Relaxed structures from a DFT study of the coincidence interface of Ru(0001) with N-terminated WC-type TaN(0001)

They can include metastable forms and reference structures, such as a clean host or a free molecule. Learned potentials proposed many of the starting structures, and made any amorphous part.

A slab (N52Ru62Ta39), relaxed in r2SCAN with the first 26 atoms held:
153
Lattice="10.8172 0 0 -5.4086 9.368 0 0 0 29.4992" pbc="T T F"
Ta 4.57 0.234 22.057
Ta 7.482 0.955 22.057
Ta -0.422 1.675 22.057
Ta 2.49 2.396 22.057
Ta 5.402 3.117 22.057
Ta 8.315 3.837 22.057
Ta 0.41 4.558 22.057
Ta 3.322 5.278 22.057
Ta 6.234 5.999 22.057
Ta -1.671 6.72 22.057
Ta 1.242 7.44 22.057
Ta 4.154 8.161 22.057
Ta -3.751 8.882 22.057
N 9.147 0.474 23.499
N 1.242 1.195 23.499
N 4.154 1.916 23.499
N 7.066 2.636 23.499
N -0.838 3.357 23.499
N 2.074 4.077 23.499
N 4.986 4.798 23.499
N -2.919 5.519 23.499
N -0.006 6.239 23.499
N 2.906 6.96 23.499
N 5.818 7.68 23.499
N -2.087 8.401 23.499
N 0.826 9.122 23.499
Ru 4.779 1.358 7.047
Ru 3.428 3.699 7.023
Ru -3.322 6.044 7.042
Ru -0.633 6.039 7.046
Ru 2.075 6.04 7.037
Ru 4.777 6.045 7.032
Ru -1.976 8.386 7.036
Ru -0.629 1.359 7.07
Ru 2.075 1.35 7.05
Ru 7.489 1.358 7.067
Ru -1.979 3.702 7.069
Ru 0.722 3.694 7.061
Ru 6.14 3.692 7.052
Ru -4.682 8.39 7.055
Ru 0.717 8.388 7.058
Ru 3.432 8.396 7.069
Ru 0.723 2.138 9.119
Ru 3.439 2.139 9.09
Ru 6.148 2.126 9.116
Ru -0.645 4.477 9.12
Ru 2.077 4.475 9.084
Ru 4.783 4.487 9.079
Ru 7.486 4.489 9.108
Ru -1.985 6.828 9.098
Ru 0.713 6.82 9.104
Ru 3.424 6.828 9.09
Ru 6.135 6.835 9.087
Ru -0.626 9.149 9.091
Ru -3.313 9.166 9.103
Ru 2.075 9.164 9.129
Ru 4.785 9.182 9.135
Ru 8.837 2.142 9.16
Ru 4.779 1.339 11.226
Ru 2.086 1.354 11.239
Ru 0.718 3.693 11.227
Ru 3.442 3.703 11.174
Ru 6.139 3.693 11.206
Ru 2.079 6.033 11.187
Ru -3.304 6.058 11.228
Ru -0.646 6.078 11.229
Ru 4.781 6.051 11.182
Ru -4.652 8.385 11.236
Ru 3.429 8.404 11.246
Ru -0.656 1.366 11.286
Ru 7.51 1.384 11.281
Ru -1.968 3.695 11.287
Ru -1.986 8.346 11.26
Ru 0.7 8.381 11.269
Ru 2.116 4.418 13.24
Ru 4.801 4.545 13.233
Ru 3.349 6.812 13.245
Ru 0.789 2.074 13.335
Ru 3.528 2.171 13.274
Ru 6.205 2.266 13.322
Ru 7.534 4.6 13.339
Ru 0.714 6.765 13.31
Ru 6.047 6.872 13.303
Ru -0.551 4.346 13.377
Ru -3.329 9.162 13.371
Ru -0.617 9.176 13.413
Ru 2.041 9.195 13.365
Ru 4.69 9.153 13.373
N 9.122 0.425 15.033
N -2.07 8.46 14.968
N 0.792 9.113 15.045
N 1.257 1.197 15.088
N 7.044 2.646 15.082
N -0.811 3.372 15.079
N -2.91 5.511 15.066
N -0.035 6.23 15.063
N 5.806 7.66 15.118
N 4.112 1.953 15.158
N 2.071 4.111 15.193
N 4.959 4.766 15.189
N 2.938 6.949 15.179
Ta 7.482 0.95 16.234
Ta -0.436 1.671 16.229
Ta 8.311 3.828 16.241
Ta -1.69 6.741 16.223
Ta 4.561 0.235 16.276
Ta 2.466 2.403 16.296
Ta 5.406 3.093 16.298
Ta 0.383 4.578 16.287
Ta 3.322 5.285 16.299
Ta 6.254 5.99 16.266
Ta 1.23 7.441 16.267
Ta 4.167 8.177 16.293
Ta -3.737 8.882 16.269
N 9.146 0.481 17.734
N 1.238 1.198 17.747
N 7.069 2.624 17.746
N -0.851 3.355 17.739
N -2.925 5.523 17.736
N -0.021 6.245 17.741
N -2.089 8.407 17.725
N 0.827 9.115 17.735
N 4.151 1.908 17.769
N 2.065 4.084 17.781
N 4.987 4.794 17.777
N 2.908 6.964 17.772
N 5.829 7.689 17.754
Ta 7.482 0.954 19.146
Ta -0.427 1.676 19.145
Ta 8.313 3.837 19.147
Ta -1.674 6.721 19.142
Ta 4.569 0.233 19.158
Ta 2.485 2.396 19.168
Ta 5.403 3.113 19.167
Ta 0.402 4.56 19.161
Ta 3.32 5.281 19.173
Ta 6.235 6 19.159
Ta 1.238 7.442 19.156
Ta 4.154 8.164 19.162
Ta -3.752 8.883 19.156
N 9.145 0.478 20.539
N 1.236 1.195 20.543
N 4.152 1.913 20.549
N 7.07 2.634 20.542
N -0.844 3.355 20.54
N -2.917 5.519 20.539
N -0.013 6.243 20.542
N 2.903 6.964 20.549
N 5.819 7.682 20.546
N -2.088 8.399 20.54
N 0.826 9.123 20.541
N 2.068 4.079 20.551
N 4.988 4.798 20.55

A slab (N52Ru64Ta39), relaxed in r2SCAN with the first 26 atoms held:
155
Lattice="10.8172 0 0 -5.4086 9.368 0 0 0 29.4992" pbc="T T F"
Ta 4.573 0.237 22.057
Ta 7.485 0.958 22.057
Ta -0.42 1.678 22.057
Ta 2.493 2.399 22.057
Ta 5.405 3.12 22.057
Ta 8.317 3.84 22.057
Ta 0.413 4.561 22.057
Ta 3.325 5.281 22.057
Ta 6.237 6.002 22.057
Ta -1.668 6.723 22.057
Ta 1.245 7.443 22.057
Ta 4.157 8.164 22.057
Ta -3.748 8.884 22.057
N 9.15 0.477 23.499
N 1.245 1.198 23.499
N 4.157 1.918 23.499
N 7.069 2.639 23.499
N -0.836 3.36 23.499
N 2.077 4.08 23.499
N 4.989 4.801 23.499
N -2.916 5.522 23.499
N -0.003 6.242 23.499
N 2.909 6.963 23.499
N 5.821 7.683 23.499
N -2.084 8.404 23.499
N 0.829 9.125 23.499
Ru 1.136 0.059 6.999
Ru 3.841 0.058 6.999
Ru 6.54 0.059 6.993
Ru 9.259 0.064 6.993
Ru -0.209 2.402 6.999
Ru 2.493 2.399 7.022
Ru 5.198 2.394 6.999
Ru 7.901 2.392 6.994
Ru -1.56 4.74 6.983
Ru 1.145 4.744 6.999
Ru 3.846 4.737 6.999
Ru 6.546 4.738 6.983
Ru -2.917 7.087 6.983
Ru -0.206 7.086 6.994
Ru 2.496 7.074 6.993
Ru 5.192 7.086 6.994
Ru 7.909 0.834 9.04
Ru -1.557 3.175 9.045
Ru 6.556 3.177 9.043
Ru -2.916 5.522 9.028
Ru -0.212 5.528 9.043
Ru 5.189 5.518 9.045
Ru -4.273 7.859 9.043
Ru -1.563 7.872 9.045
Ru 1.14 7.872 9.04
Ru 3.838 7.859 9.04
Ru -0.212 0.825 9.065
Ru 2.494 0.832 9.07
Ru 5.208 0.843 9.065
Ru 1.136 3.181 9.07
Ru 3.849 3.183 9.07
Ru 2.483 5.528 9.065
Ru 9.256 0.05 11.205
Ru 1.128 0.057 11.201
Ru 3.855 0.055 11.201
Ru 6.554 0.063 11.205
Ru -0.218 2.391 11.201
Ru 2.493 2.399 11.206
Ru 5.204 2.388 11.201
Ru 7.902 2.389 11.174
Ru -1.564 4.747 11.153
Ru 6.555 4.738 11.153
Ru 1.147 4.752 11.201
Ru 3.841 4.751 11.201
Ru -2.921 7.079 11.153
Ru -0.203 7.089 11.174
Ru 2.485 7.084 11.205
Ru 5.188 7.087 11.174
Ru 2.421 0.842 13.25
Ru 3.877 3.115 13.25
Ru 1.181 3.24 13.25
Ru -2.916 5.522 13.207
Ru 7.961 0.87 13.301
Ru 6.619 3.138 13.251
Ru -1.497 3.242 13.253
Ru 5.218 5.432 13.253
Ru -0.211 5.603 13.251
Ru -4.339 7.824 13.251
Ru 3.843 7.796 13.301
Ru -1.652 7.89 13.253
Ru 1.083 7.899 13.301
Ru 5.14 0.823 13.398
Ru -0.195 0.895 13.398
Ru 2.534 5.479 13.398
N 9.17 0.485 15.001
N 1.216 1.156 15.031
N 4.208 1.915 15.031
N 2.055 4.126 15.031
N 2.905 6.941 15.001
N 0.811 9.139 15.001
N 7.038 2.667 15.138
N -0.012 6.201 15.138
N 5.861 7.697 15.138
N -0.888 3.359 15.15
N 5.015 4.847 15.15
N -2.916 5.522 15.19
N -2.057 8.358 15.15
Ta 2.493 2.399 16.225
Ta 4.581 0.248 16.272
Ta 7.491 0.948 16.256
Ta -0.414 1.666 16.272
Ta 5.383 3.129 16.279
Ta 8.301 3.826 16.286
Ta 0.415 4.536 16.279
Ta 3.311 5.282 16.272
Ta 6.234 6.024 16.286
Ta -1.647 6.715 16.286
Ta 1.25 7.453 16.256
Ta 4.146 8.163 16.256
Ta -3.728 8.899 16.279
N 9.151 0.47 17.724
N 1.253 1.199 17.734
N 4.152 1.925 17.734
N 2.073 4.073 17.734
N 2.902 6.965 17.724
N 0.834 9.13 17.724
N 7.066 2.634 17.755
N -0.836 3.344 17.762
N 4.976 4.809 17.762
N -2.916 5.522 17.779
N 0.003 6.242 17.755
N 5.818 7.689 17.755
N -2.07 8.411 17.762
Ta 2.493 2.399 19.141
Ta 4.574 0.239 19.155
Ta 7.486 0.956 19.152
Ta -0.418 1.676 19.155
Ta 5.401 3.12 19.158
Ta 8.317 3.837 19.166
Ta 0.414 4.557 19.158
Ta 3.323 5.281 19.155
Ta 6.235 6.004 19.166
Ta -1.664 6.723 19.166
Ta 1.246 7.444 19.152
Ta 4.156 8.164 19.152
Ta -3.745 8.887 19.158
N 9.149 0.476 20.54
N 1.247 1.2 20.539
N 4.154 1.919 20.539
N 7.067 2.636 20.544
N -0.834 3.357 20.545
N 2.078 4.077 20.539
N 4.986 4.801 20.545
N -2.916 5.522 20.549
N 0.001 6.242 20.544
N 2.908 6.964 20.54
N 5.82 7.688 20.544
N -2.082 8.407 20.545
N 0.83 9.125 20.54

A slab (N52Ru64Ta39), relaxed in r2SCAN with the first 26 atoms held:
155
Lattice="10.8172 0 0 -5.4086 9.368 0 0 0 29.4992" pbc="T T F"
Ta 4.585 0.234 22.057
Ta 7.497 0.955 22.057
Ta -0.408 1.675 22.057
Ta 2.505 2.396 22.057
Ta 5.417 3.116 22.057
Ta 8.329 3.837 22.057
Ta 0.424 4.558 22.057
Ta 3.337 5.278 22.057
Ta 6.249 5.999 22.057
Ta -1.656 6.719 22.057
Ta 1.256 7.44 22.057
Ta 4.169 8.161 22.057
Ta -3.736 8.881 22.057
N 9.161 0.474 23.499
N 1.256 1.195 23.499
N 4.169 1.915 23.499
N 7.081 2.636 23.499
N -0.824 3.357 23.499
N 2.088 4.077 23.499
N 5.001 4.798 23.499
N -2.904 5.518 23.499
N 0.008 6.239 23.499
N 2.921 6.96 23.499
N 5.833 7.68 23.499
N -2.072 8.401 23.499
N 0.84 9.122 23.499
Ru -0.408 1.675 7.021
Ru 2.297 1.671 6.997
Ru 5.001 1.669 6.993
Ru 7.707 1.678 6.998
Ru -1.756 4.02 6.997
Ru 0.946 4.014 6.998
Ru 3.646 4.015 6.981
Ru 6.357 4.016 6.981
Ru -3.106 6.362 6.993
Ru -0.405 6.351 6.991
Ru 2.291 6.363 6.993
Ru 5 6.363 6.981
Ru -4.468 8.702 6.998
Ru -1.769 8.703 6.991
Ru 0.95 8.708 6.991
Ru 3.644 8.703 6.997
Ru 5.009 0.11 9.039
Ru 3.655 2.453 9.042
Ru 6.36 2.451 9.044
Ru 2.289 4.794 9.044
Ru 5.001 4.798 9.027
Ru 7.704 4.805 9.042
Ru -1.761 7.149 9.039
Ru 0.937 7.135 9.039
Ru 3.643 7.136 9.042
Ru 6.354 7.149 9.044
Ru 2.307 0.119 9.064
Ru 7.705 0.102 9.064
Ru 10.41 0.109 9.069
Ru 0.948 2.459 9.069
Ru 9.052 2.458 9.069
Ru -0.418 4.804 9.064
Ru -0.408 1.675 11.205
Ru 2.303 1.664 11.2
Ru 5.002 1.665 11.173
Ru 7.698 1.667 11.201
Ru -1.753 4.029 11.2
Ru 0.941 4.027 11.201
Ru 3.654 4.015 11.152
Ru 6.353 4.023 11.152
Ru -3.104 6.365 11.173
Ru -0.415 6.36 11.204
Ru 2.287 6.363 11.173
Ru 4.996 6.356 11.152
Ru -4.454 8.7 11.201
Ru -1.755 8.707 11.204
Ru 0.947 8.694 11.204
Ru 3.635 8.701 11.2
Ru 10.337 0.119 13.248
Ru 0.976 2.391 13.248
Ru 3.719 2.414 13.25
Ru 9.098 2.516 13.248
Ru 5.001 4.798 13.208
Ru 7.706 4.88 13.25
Ru 3.577 7.099 13.25
Ru 5.06 0.147 13.302
Ru 6.42 2.519 13.254
Ru 2.317 4.708 13.254
Ru 0.943 7.072 13.302
Ru -1.818 7.175 13.302
Ru 6.265 7.167 13.254
Ru 2.238 0.1 13.399
Ru 7.723 0.172 13.399
Ru -0.366 4.754 13.399
N 9.133 0.432 15.031
N 1.307 1.192 15.031
N -0.846 3.402 15.031
N 0.005 6.217 15.001
N -2.089 8.415 15.001
N 0.861 9.13 15.001
N 4.137 1.944 15.137
N -2.913 5.477 15.137
N 2.961 6.973 15.137
N 7.028 2.636 15.15
N 2.115 4.123 15.15
N 5.001 4.798 15.19
N 5.859 7.635 15.15
Ta -0.408 1.675 16.225
Ta 4.59 0.225 16.256
Ta 7.503 0.942 16.272
Ta 2.482 2.405 16.279
Ta 5.4 3.102 16.285
Ta 8.333 3.813 16.279
Ta 0.411 4.559 16.272
Ta 3.333 5.3 16.285
Ta 6.27 5.992 16.285
Ta -1.651 6.729 16.256
Ta 1.246 7.44 16.256
Ta 4.188 8.176 16.279
Ta -3.729 8.893 16.272
N 9.169 0.475 17.734
N 1.252 1.201 17.734
N -0.827 3.349 17.734
N 0.001 6.241 17.724
N -2.067 8.406 17.724
N 0.842 9.114 17.724
N 4.166 1.91 17.755
N 7.08 2.62 17.762
N 2.075 4.086 17.762
N 5.001 4.798 17.779
N -2.898 5.518 17.755
N 2.918 6.965 17.755
N 5.847 7.688 17.762
Ta -0.408 1.675 19.141
Ta 4.585 0.233 19.152
Ta 7.498 0.953 19.155
Ta 2.501 2.396 19.158
Ta 5.416 3.113 19.166
Ta 8.331 3.833 19.158
Ta 0.422 4.558 19.155
Ta 3.334 5.281 19.166
Ta 6.252 6 19.166
Ta -1.655 6.72 19.152
Ta 1.255 7.441 19.152
Ta 4.171 8.164 19.158
Ta -3.735 8.883 19.155
N 9.164 0.477 20.539
N 1.253 1.196 20.539
N 4.166 1.912 20.544
N 7.083 2.633 20.545
N -0.823 3.353 20.539
N 2.085 4.077 20.545
N 5.001 4.798 20.549
N -2.9 5.518 20.544
N 0.007 6.24 20.54
N 2.919 6.964 20.544
N 5.835 7.683 20.545
N -2.07 8.401 20.54
N 0.84 9.12 20.54

A slab (N52Ru63Ta39), relaxed in r2SCAN with the first 26 atoms held:
154
Lattice="10.8172 0 0 -5.4086 9.368 0 0 0 29.4992" pbc="T T F"
Ta 4.571 0.233 22.057
Ta 7.483 0.954 22.057
Ta -0.421 1.674 22.057
Ta 2.491 2.395 22.057
Ta 5.403 3.116 22.057
Ta 8.316 3.836 22.057
Ta 0.411 4.557 22.057
Ta 3.323 5.277 22.057
Ta 6.235 5.998 22.057
Ta -1.67 6.719 22.057
Ta 1.243 7.439 22.057
Ta 4.155 8.16 22.057
Ta -3.75 8.881 22.057
N 9.148 0.473 23.499
N 1.243 1.194 23.499
N 4.155 1.915 23.499
N 7.067 2.635 23.499
N -0.837 3.356 23.499
N 2.075 4.076 23.499
N 4.987 4.797 23.499
N -2.918 5.518 23.499
N -0.005 6.238 23.499
N 2.907 6.959 23.499
N 5.819 7.679 23.499
N -2.086 8.4 23.499
N 0.827 9.121 23.499
Ru 1.865 1.794 7.044
Ru 4.57 1.793 7.029
Ru 7.275 1.796 7.044
Ru 3.216 4.134 7.027
Ru 5.927 4.14 7.025
Ru -3.538 6.477 7.027
Ru -0.836 6.478 7.044
Ru 1.868 6.474 7.025
Ru 4.571 6.478 7.001
Ru -4.899 8.822 7.025
Ru -2.188 8.82 7.029
Ru 0.514 8.822 7.029
Ru 3.218 8.824 7.027
Ru -0.842 1.795 7.051
Ru -2.187 4.14 7.051
Ru 0.516 4.132 7.051
Ru 1.875 0.242 9.082
Ru 4.571 0.233 9.076
Ru 7.264 0.23 9.091
Ru 9.978 0.237 9.086
Ru 0.521 2.572 9.121
Ru 3.228 2.567 9.091
Ru 5.927 2.564 9.082
Ru 8.622 2.571 9.121
Ru -0.838 4.924 9.121
Ru 1.864 4.914 9.086
Ru 4.58 4.916 9.064
Ru 7.28 4.916 9.086
Ru -2.187 7.27 9.091
Ru 0.503 7.261 9.082
Ru 3.213 7.252 9.064
Ru 5.92 7.267 9.064
Ru -0.849 1.799 11.25
Ru 4.558 1.759 11.228
Ru -2.18 4.144 11.25
Ru 0.517 4.124 11.25
Ru 3.225 4.137 11.191
Ru 5.923 4.133 11.196
Ru -3.545 6.483 11.191
Ru 1.864 6.481 11.196
Ru 4.571 6.478 11.157
Ru -4.891 8.822 11.196
Ru -2.152 8.827 11.228
Ru 3.217 8.815 11.191
Ru 0.49 8.85 11.228
Ru 1.88 1.776 11.257
Ru 7.253 1.792 11.257
Ru -0.828 6.499 11.257
Ru 4.628 4.936 13.234
Ru 3.207 7.2 13.234
Ru 5.879 7.299 13.234
Ru 7.252 0.233 13.325
Ru 9.867 0.218 13.266
Ru 3.231 2.555 13.325
Ru 1.936 4.827 13.266
Ru 7.319 5.022 13.266
Ru -2.179 7.279 13.325
Ru 1.789 0.212 13.372
Ru 0.469 2.509 13.357
Ru 8.593 2.648 13.357
Ru 5.943 2.653 13.372
Ru -0.757 4.911 13.357
Ru 0.572 7.203 13.372
N 4.184 1.938 14.999
N -0.837 3.356 15.009
N -2.121 8.413 14.999
N 0.833 9.084 14.999
N 9.197 0.443 15.142
N 1.245 1.203 15.066
N 7.074 2.629 15.066
N 2.077 4.135 15.142
N -2.969 5.49 15.142
N -0.014 6.235 15.066
N 4.952 4.817 15.183
N 2.942 6.98 15.183
N 5.82 7.639 15.183
Ta 4.571 0.233 16.198
Ta 7.486 0.937 16.257
Ta -0.41 1.69 16.276
Ta 2.504 2.405 16.257
Ta 5.404 3.097 16.267
Ta 8.323 3.818 16.276
Ta 0.391 4.559 16.276
Ta 3.306 5.286 16.301
Ta 6.236 5.979 16.301
Ta -1.685 6.725 16.257
Ta 1.226 7.448 16.267
Ta 4.171 8.171 16.301
Ta -3.734 8.891 16.267
N 1.251 1.206 17.739
N 4.161 1.913 17.721
N 7.073 2.622 17.739
N -0.837 3.356 17.742
N -0.02 6.24 17.739
N -2.088 8.406 17.721
N 0.823 9.116 17.721
N 9.156 0.476 17.761
N 2.068 4.082 17.761
N 4.986 4.788 17.778
N -2.919 5.509 17.761
N 2.9 6.965 17.778
N 5.828 7.683 17.778
Ta 4.571 0.233 19.133
Ta 7.483 0.952 19.152
Ta -0.42 1.676 19.156
Ta 2.493 2.395 19.152
Ta 5.404 3.111 19.156
Ta 8.316 3.834 19.156
Ta 0.408 4.557 19.156
Ta 3.32 5.277 19.171
Ta 6.237 5.996 19.171
Ta -1.67 6.72 19.152
Ta 1.238 7.441 19.156
Ta 4.156 8.163 19.171
Ta -3.746 8.884 19.156
N 9.146 0.477 20.546
N 1.245 1.196 20.542
N 4.155 1.91 20.537
N 7.068 2.632 20.542
N -0.837 3.356 20.542
N 2.072 4.073 20.546
N -2.914 5.517 20.546
N -0.008 6.239 20.542
N -2.081 8.403 20.537
N 0.822 9.123 20.537
N 4.987 4.792 20.55
N 2.903 6.961 20.55
N 5.823 7.682 20.55

A slab (N52Ru65Ta39), relaxed in r2SCAN with the first 26 atoms held:
156
Lattice="10.8172 0 0 -5.4086 9.368 0 0 0 29.4992" pbc="T T F"
Ta 4.573 0.237 22.057
Ta 7.485 0.958 22.057
Ta -0.42 1.678 22.057
Ta 2.493 2.399 22.057
Ta 5.405 3.12 22.057
Ta 8.317 3.84 22.057
Ta 0.413 4.561 22.057
Ta 3.325 5.281 22.057
Ta 6.237 6.002 22.057
Ta -1.668 6.723 22.057
Ta 1.245 7.443 22.057
Ta 4.157 8.164 22.057
Ta -3.748 8.884 22.057
N 9.15 0.477 23.499
N 1.245 1.198 23.499
N 4.157 1.918 23.499
N 7.069 2.639 23.499
N -0.836 3.36 23.499
N 2.077 4.08 23.499
N 4.989 4.801 23.499
N -2.916 5.522 23.499
N -0.003 6.242 23.499
N 2.909 6.963 23.499
N 5.821 7.683 23.499
N -2.084 8.404 23.499
N 0.829 9.125 23.499
Ru -0.226 1.87 6.827
Ru 2.523 1.873 6.81
Ru 5.214 1.882 6.833
Ru 7.912 1.885 6.836
Ru -1.562 4.223 6.819
Ru 1.162 4.217 6.813
Ru 3.861 4.214 6.81
Ru 6.559 4.222 6.82
Ru -2.936 6.565 6.812
Ru -0.2 6.57 6.808
Ru 2.5 6.573 6.812
Ru 5.189 6.569 6.842
Ru -4.281 8.9 6.837
Ru -1.555 8.92 6.812
Ru 1.153 8.924 6.823
Ru 3.845 8.907 6.859
Ru 1.157 2.605 8.812
Ru -0.2 5.015 8.849
Ru -1.589 7.375 8.814
Ru 2.507 0.32 8.903
Ru 5.221 0.325 8.877
Ru 7.918 0.319 8.92
Ru 10.61 0.317 8.927
Ru 3.861 2.657 8.871
Ru 6.573 2.654 8.879
Ru 9.263 2.671 8.893
Ru 2.522 5.015 8.858
Ru 5.193 4.998 8.89
Ru 7.899 5.019 8.873
Ru 3.825 7.336 8.901
Ru 1.166 7.366 8.858
Ru 6.542 7.359 8.892
Ru 1.26 4.088 10.847
Ru -0.249 6.699 10.869
Ru -0.183 1.907 11.043
Ru 2.537 1.858 11.038
Ru 5.221 1.881 11.039
Ru 3.854 4.214 11.026
Ru 6.544 4.226 10.985
Ru -1.566 4.263 10.995
Ru -2.919 6.611 10.994
Ru 5.17 6.564 11.034
Ru -1.541 8.915 11.017
Ru 7.926 1.897 11.059
Ru 2.454 6.561 11.075
Ru -4.257 8.928 11.087
Ru 1.16 8.907 11.073
Ru 3.831 8.91 11.089
Ru 0.307 5.239 12.685
Ru 1.237 2.664 13.04
Ru 7.688 5.146 13.022
Ru 5.276 0.332 13.144
Ru -0.221 0.422 13.118
Ru 3.926 2.562 13.135
Ru -1.471 2.743 13.072
Ru 6.642 2.714 13.123
Ru 5.175 4.95 13.095
Ru 3.801 7.333 13.147
Ru 6.418 7.372 13.125
Ru -1.611 7.451 13.112
Ru 7.985 0.423 13.28
Ru 2.406 0.257 13.369
Ru 2.624 4.898 13.431
Ru 1.148 7.407 13.562
Ru -1.155 5.033 14.404
N 9.133 0.438 15.007
N 1.292 1.181 14.974
N 2.879 6.972 15.017
N -2.071 8.412 14.987
N 0.821 9.105 14.987
N 4.123 1.989 15.078
N 7.03 2.659 15.117
N -0.889 3.234 15.104
N 2.063 4.094 15.136
N 5.003 4.815 15.113
N -2.995 5.443 15.138
N 0.108 6.359 15.11
N 5.884 7.643 15.076
Ta 4.573 0.254 16.219
Ta 7.491 0.945 16.235
Ta -0.407 1.606 16.234
Ta 5.381 3.114 16.246
Ta 4.169 8.149 16.224
Ta -3.738 8.881 16.243
Ta 2.472 2.392 16.265
Ta 8.283 3.767 16.337
Ta 3.322 5.293 16.268
Ta 6.212 6.015 16.271
Ta -1.697 6.778 16.29
Ta 1.271 7.472 16.323
Ta 0.454 4.529 16.36
N 9.156 0.46 17.721
N 1.236 1.184 17.728
N 4.153 1.918 17.737
N 2.912 6.965 17.742
N 5.824 7.678 17.742
N -2.079 8.42 17.731
N 0.833 9.129 17.729
N 7.058 2.617 17.763
N -0.836 3.341 17.767
N 2.082 4.078 17.776
N 4.982 4.806 17.755
N -2.903 5.523 17.765
N -0.007 6.245 17.763
Ta 4.574 0.241 19.142
Ta 7.486 0.951 19.148
Ta -0.42 1.669 19.145
Ta 4.16 8.161 19.143
Ta -3.751 8.883 19.145
Ta 2.492 2.392 19.153
Ta 5.4 3.115 19.153
Ta 8.318 3.833 19.169
Ta 0.415 4.555 19.177
Ta 3.329 5.28 19.163
Ta 6.241 6.001 19.157
Ta -1.666 6.726 19.161
Ta 1.245 7.443 19.17
N 9.15 0.472 20.536
N 1.243 1.193 20.537
N 4.155 1.915 20.539
N 7.066 2.632 20.544
N -0.835 3.35 20.546
N 2.082 4.075 20.548
N 4.991 4.799 20.543
N -2.916 5.522 20.545
N -0.005 6.243 20.549
N 2.914 6.964 20.544
N 5.823 7.683 20.539
N -2.083 8.408 20.538
N 0.827 9.128 20.541

A slab (N52Ru62Ta39), relaxed in r2SCAN with the first 26 atoms held:
153
Lattice="10.8172 0 0 -5.4086 9.368 0 0 0 29.4992" pbc="T T F"
Ta 4.57 0.234 22.057
Ta 7.482 0.955 22.057
Ta -0.422 1.675 22.057
Ta 2.49 2.396 22.057
Ta 5.402 3.117 22.057
Ta 8.315 3.837 22.057
Ta 0.41 4.558 22.057
Ta 3.322 5.278 22.057
Ta 6.234 5.999 22.057
Ta -1.671 6.72 22.057
Ta 1.242 7.44 22.057
Ta 4.154 8.161 22.057
Ta -3.751 8.882 22.057
N 9.147 0.474 23.499
N 1.242 1.195 23.499
N 4.154 1.916 23.499
N 7.066 2.636 23.499
N -0.838 3.357 23.499
N 2.074 4.077 23.499
N 4.986 4.798 23.499
N -2.919 5.519 23.499
N -0.006 6.239 23.499
N 2.906 6.96 23.499
N 5.818 7.68 23.499
N -2.087 8.401 23.499
N 0.826 9.122 23.499
Ru 1.809 0.814 7.049
Ru 0.453 3.162 7.049
Ru -0.901 5.507 7.043
Ru 1.807 5.509 7.039
Ru 4.522 5.507 7.049
Ru 5.866 7.849 7.042
Ru -2.253 7.858 7.04
Ru 4.506 0.818 7.067
Ru 7.219 0.828 7.077
Ru 9.915 0.811 7.057
Ru 3.169 3.161 7.061
Ru 5.868 3.157 7.082
Ru 8.556 3.159 7.076
Ru 7.211 5.508 7.053
Ru 0.45 7.857 7.065
Ru 3.162 7.858 7.066
Ru 0.458 1.601 9.099
Ru 3.171 1.589 9.119
Ru 8.566 1.61 9.147
Ru -0.907 3.934 9.1
Ru 1.814 3.944 9.093
Ru 4.511 3.941 9.117
Ru 7.203 3.94 9.14
Ru -2.257 6.283 9.093
Ru 0.453 6.285 9.09
Ru 3.16 6.294 9.097
Ru 5.85 6.294 9.096
Ru -3.598 8.617 9.084
Ru -0.901 8.623 9.118
Ru 1.815 8.646 9.135
Ru 4.522 8.65 9.111
Ru 5.867 1.6 9.155
Ru 1.804 0.788 11.223
Ru 0.459 3.157 11.193
Ru 3.171 3.151 11.219
Ru -0.904 5.505 11.184
Ru 1.808 5.509 11.184
Ru 4.519 5.5 11.237
Ru 7.199 5.535 11.234
Ru -2.255 7.844 11.242
Ru 0.455 7.856 11.234
Ru 3.193 7.861 11.239
Ru 4.526 0.834 11.286
Ru 7.214 0.824 11.266
Ru 9.897 0.839 11.281
Ru 5.893 3.12 11.297
Ru 8.542 3.129 11.285
Ru 5.862 7.848 11.258
Ru 1.842 3.974 13.239
Ru 0.386 6.249 13.234
Ru 0.576 1.601 13.298
Ru 3.188 1.685 13.34
Ru -0.834 3.88 13.26
Ru 4.526 3.997 13.34
Ru -2.254 6.188 13.312
Ru 3.095 6.342 13.277
Ru 7.263 3.868 13.398
Ru 5.832 6.273 13.366
Ru -3.556 8.628 13.378
Ru -0.941 8.598 13.361
Ru 1.74 8.612 13.355
Ru 4.42 8.683 13.419
N 9.18 0.399 15.035
N 7.094 2.669 15.025
N 5.829 7.699 14.986
N 0.79 9.099 15.022
N 1.222 1.208 15.136
N 4.118 1.953 15.075
N -0.842 3.359 15.146
N 4.981 4.82 15.105
N -2.89 5.517 15.104
N -2.099 8.413 15.062
N 2.048 4.052 15.201
N 0.032 6.248 15.186
N 2.902 6.919 15.164
Ta 4.57 0.246 16.242
Ta 7.486 0.959 16.164
Ta 5.414 3.112 16.227
Ta -0.45 1.65 16.251
Ta 2.487 2.371 16.304
Ta 8.291 3.837 16.267
Ta 0.398 4.562 16.285
Ta 3.328 5.263 16.295
Ta 6.239 6.016 16.281
Ta -1.679 6.736 16.278
Ta 1.255 7.46 16.301
Ta 4.166 8.155 16.279
Ta -3.749 8.876 16.29
N 9.143 0.477 17.729
N 4.162 1.907 17.741
N 7.06 2.635 17.725
N 5.823 7.683 17.74
N -2.086 8.399 17.744
N 0.829 9.132 17.725
N 1.241 1.182 17.761
N -0.851 3.358 17.759
N 2.07 4.071 17.78
N 4.985 4.8 17.752
N -2.932 5.525 17.752
N -0.006 6.242 17.773
N 2.912 6.963 17.77
Ta 4.573 0.236 19.147
Ta 7.481 0.956 19.128
Ta 5.404 3.115 19.144
Ta -0.427 1.674 19.153
Ta 2.49 2.392 19.167
Ta 8.31 3.836 19.154
Ta 0.406 4.557 19.168
Ta 3.323 5.277 19.169
Ta 6.234 5.999 19.161
Ta -1.671 6.721 19.163
Ta 1.243 7.445 19.163
Ta 4.152 8.163 19.16
Ta -3.75 8.881 19.163
N 9.141 0.478 20.537
N 1.238 1.194 20.547
N 4.159 1.915 20.541
N 7.065 2.631 20.534
N -0.843 3.354 20.545
N 4.989 4.794 20.544
N -2.92 5.518 20.546
N -0.007 6.242 20.549
N 2.907 6.962 20.549
N 5.817 7.681 20.546
N -2.083 8.403 20.543
N 0.828 9.13 20.537
N 2.073 4.075 20.551
